Relaxed point defects in ScNiP (Pnma)

Each is one defect in a periodic cell, named by the atoms that it adds and removes. Nearby atoms may have rearranged, and its site needn't be the most stable one. Unless it was free, the lattice is the bulk crystal's, which may come from another functional.

One interstitial Ni atom (Ni25P24Sc24), relaxed in r2SCAN with the lattice free:
73
Lattice="6.3689 0 7.0417 6.3671 0 -7.0401 0 11.2712 0" pbc="T T T"
Sc 6.475 0.968 -5.719
Sc 6.447 4.694 -5.716
Sc 6.475 8.42 -5.719
P 7.808 10.329 -4.362
P 7.813 2.824 -4.324
P 7.813 6.564 -4.324
Ni 5.441 10.329 -3.972
Ni 5.433 2.822 -3.938
Ni 5.433 6.566 -3.938
Ni 7.243 0.946 -3.077
Ni 7.215 4.694 -3.07
Ni 7.243 8.442 -3.077
P 4.838 0.951 -2.728
P 4.845 4.694 -2.692
P 4.838 8.436 -2.728
Sc 9.446 10.329 -2.325
Sc 3.029 2.814 -2.195
Sc 9.388 2.806 -2.187
Sc 3.029 6.574 -2.195
Sc 9.388 6.582 -2.187
Sc 3.058 10.33 -2.171
Sc 6.195 10.329 -1.433
Sc 6.21 2.815 -1.312
Sc 6.21 6.573 -1.312
P 8.056 0.915 -0.766
P 1.676 0.951 -0.804
P 1.647 4.694 -0.824
P 8.023 4.694 -0.809
P 1.676 8.437 -0.804
P 8.056 8.473 -0.766
Ni 10.527 0.998 -0.481
Ni 10.527 8.39 -0.481
Ni 4.039 0.936 -0.426
Ni 4.014 4.694 -0.441
Ni 10.389 4.694 -0.401
Ni 4.039 8.451 -0.426
Ni 9.106 10.329 0.072
Ni 2.235 2.832 0.443
Ni 8.593 2.815 0.448
Ni 2.235 6.556 0.443
Ni 8.593 6.573 0.448
Ni 2.219 10.33 0.418
P 10.997 2.817 0.838
P 4.565 2.868 0.794
P 4.565 6.519 0.793
P 10.997 6.571 0.838
P 4.687 10.33 0.798
P 11.124 10.329 0.841
Ni 7.074 10.329 0.886
Sc 6.441 4.694 1.32
Sc 6.357 1.178 1.408
Sc 6.357 8.21 1.408
Sc 3.262 0.938 2.186
Sc 9.597 0.887 2.165
Sc 3.255 4.694 2.246
Sc 9.649 4.694 2.218
Sc 3.262 8.45 2.186
Sc 9.597 8.5 2.165
P 7.836 2.856 2.736
P 7.836 6.532 2.736
P 7.772 10.329 2.928
Ni 5.4 2.876 3.13
Ni 5.4 6.512 3.13
Ni 5.398 10.33 3.073
Ni 7.265 0.992 3.994
Ni 7.213 4.694 3.973
Ni 7.265 8.395 3.994
P 4.872 0.966 4.311
P 4.872 8.422 4.311
P 4.816 4.694 4.396
Sc 6.206 2.823 5.748
Sc 6.206 6.565 5.748
Sc 6.238 10.33 5.691
